Relaxed structures from a DFT study of Cl on O's site in amorphous In-Ga-Zn oxide (In:Ga:Zn = 4:2:3)

They can include metastable forms and reference structures, such as a clean host or a free molecule. Learned potentials proposed many of the starting structures, and made any amorphous part.

A periodic cell (Ga16In32O96Zn24), relaxed in r2SCAN:
168
Lattice="13.0345 0 0 0 13.0345 0 0 0 13.0345" pbc="T T T"
O 2.461 3.467 0.04
Zn 8.899 0.073 0.073
In 11.635 2.485 0.062
In 12.415 6.44 0.083
O 12.512 4.403 0.23
O 10.696 7.757 0.284
In 8.324 4.178 0.448
O 0.375 1.393 0.558
O 5.848 0.238 0.758
In 3.074 5.465 0.928
O 7.58 8.441 0.907
O 6.382 3.382 0.994
Zn 9.053 7.07 1.018
O 8.197 11.473 0.951
Zn 1.687 8.428 1.272
Ga 1.83 2.266 1.383
In 12.343 12.636 1.35
O 4.749 10.041 1.509
O 3.168 1.032 1.564
O 8.382 1.285 1.567
Ga 6.619 1.631 1.634
Zn 11.413 9.071 1.55
O 12.49 10.577 1.665
O 12.924 7.601 1.816
In 6.208 11.462 1.766
O 8.729 5.452 2.137
O 11.224 2.747 2.15
O 2.926 7.139 2.181
O 3.543 4.144 2.437
O 2.05 9.803 2.525
Zn 5.389 3.95 2.647
Zn 9.272 11.297 2.667
Zn 7.844 8.904 2.817
O 9.88 9.347 2.791
In 9.748 1.633 3.05
O 0.538 12.625 3.007
O 1.221 2.57 3.093
Zn 12.548 3.626 3.115
O 10.551 12.673 3.072
Zn 4.119 0.724 3.248
O 5.725 1.926 3.223
Ga 0.686 10.797 3.196
Zn 3.713 10.381 3.288
O 7.441 10.735 3.386
O 4.943 11.978 3.484
Ga 7.971 5.575 3.813
In 0.098 6.978 3.772
Ga 3.309 7.576 3.917
O 0.554 4.998 3.989
O 6.3 4.854 4.088
O 7.798 7.457 4.057
O 8.412 3.011 4.187
In 2.528 4.005 4.233
Zn 1.167 0.885 4.301
O 4.458 8.89 4.499
O 12.722 9.864 4.512
In 10.757 9.233 4.698
O 3.063 0.903 4.845
O 11.379 7.277 4.848
O 2.225 11.034 4.805
Zn 6.224 11.16 4.798
O 3.432 5.977 4.895
O 1.629 7.789 4.869
O 10.641 1.72 4.956
In 6.45 2.561 5.097
O 11.222 4.51 5.209
In 11.18 12.754 5.23
O 4.304 3.321 5.37
Ga 9.816 3.321 5.378
O 9.953 10.984 5.358
O 8.791 5.441 5.526
Zn 3.423 12.201 5.664
O 0.062 0.172 5.782
Ga 7.642 7.908 5.838
O 1.542 3.099 5.861
In 5.123 5.297 5.913
In 1.319 9.585 5.916
Ga 10.47 6.181 6.033
O 7.17 9.71 6.115
O 6.963 0.872 6.26
In 12.973 4.26 6.33
O 5.082 11.389 6.377
Zn 2.466 6.752 6.57
O 6.112 7.154 6.57
O 9.365 7.837 6.606
In 5.043 9.143 6.62
In 3.156 2.089 6.753
O 6.421 3.812 6.826
In 8.668 11.069 6.96
O 2.982 8.657 7.064
O 9.246 3.276 7.154
Zn 7.991 4.898 7.202
O 10.192 12.916 7.228
O 0.938 5.81 7.344
O 2.957 0.022 7.468
O 0.477 10.526 7.541
In 0.983 12.503 7.49
In 8.532 1.256 7.676
O 3.868 5.63 7.664
In 5.608 12.931 7.743
O 10.967 5.625 7.75
O 12.251 3.253 8.004
O 4.815 1.897 8.157
O 7.673 12.327 8.345
Ga 9.862 8.31 8.364
O 11.678 8.272 8.357
Ga 10.576 3.8 8.472
Ga 6.043 3.322 8.644
Zn 2.35 4.746 8.571
O 9.236 10.012 8.6
O 2.26 2.795 8.711
Ga 11.15 0.319 8.803
O 7.071 5.17 8.844
O 5.133 9.31 8.811
O 12.959 0.435 8.968
In 12.701 6.524 9.009
Zn 12.909 9.602 9.09
O 10.122 1.811 9.156
Zn 0.415 2.353 9.185
In 3.023 8.924 9.159
O 7.266 2.054 9.261
In 5.157 6.17 9.28
O 1.125 8.099 9.545
O 5.112 12.531 9.736
Zn 3.669 2.035 9.862
O 4.831 4.101 9.926
O 2.316 10.746 9.943
O 9.734 4.305 10
O 1.187 5.237 10.049
O 9.393 7.547 9.973
In 8.68 11.448 10.137
O 10.646 12.172 10.084
O 3.643 7.206 10.18
Ga 6.064 9.085 10.373
Ga 3.476 12.049 10.402
In 8.326 5.793 10.462
O 6.565 7.241 10.525
Zn 6.387 0.675 10.659
In 8.859 2.45 10.741
O 12.339 9.935 10.926
O 2.652 0.639 10.978
Zn 1.925 7.009 11.012
O 12.961 2.426 11.117
O 12.074 6.797 11.083
O 7.292 10.24 11.052
In 10.81 8.463 11.247
O 8.174 0.335 11.283
O 4.996 1.846 11.491
O 7.439 3.879 11.502
Zn 0.785 0.725 11.623
Zn 1.121 10.398 11.638
Ga 11.43 11.561 11.648
In 0.967 4.149 11.777
O 9.932 10.32 11.895
In 5.436 3.821 11.987
O 5.131 8.877 11.995
O 3.905 11.601 12.183
O 0.168 12.03 12.185
O 9.688 2.854 12.632
O 8.138 6.137 12.579
O 2.249 9.166 12.596
O 1.538 6.214 12.725
In 6.241 7.241 12.695
In 3.995 0.55 12.819
Zn 8.204 9.949 12.784
O 10.861 0.004 12.932
O 4.917 5.627 12.934
Ga 3.926 9.902 12.928
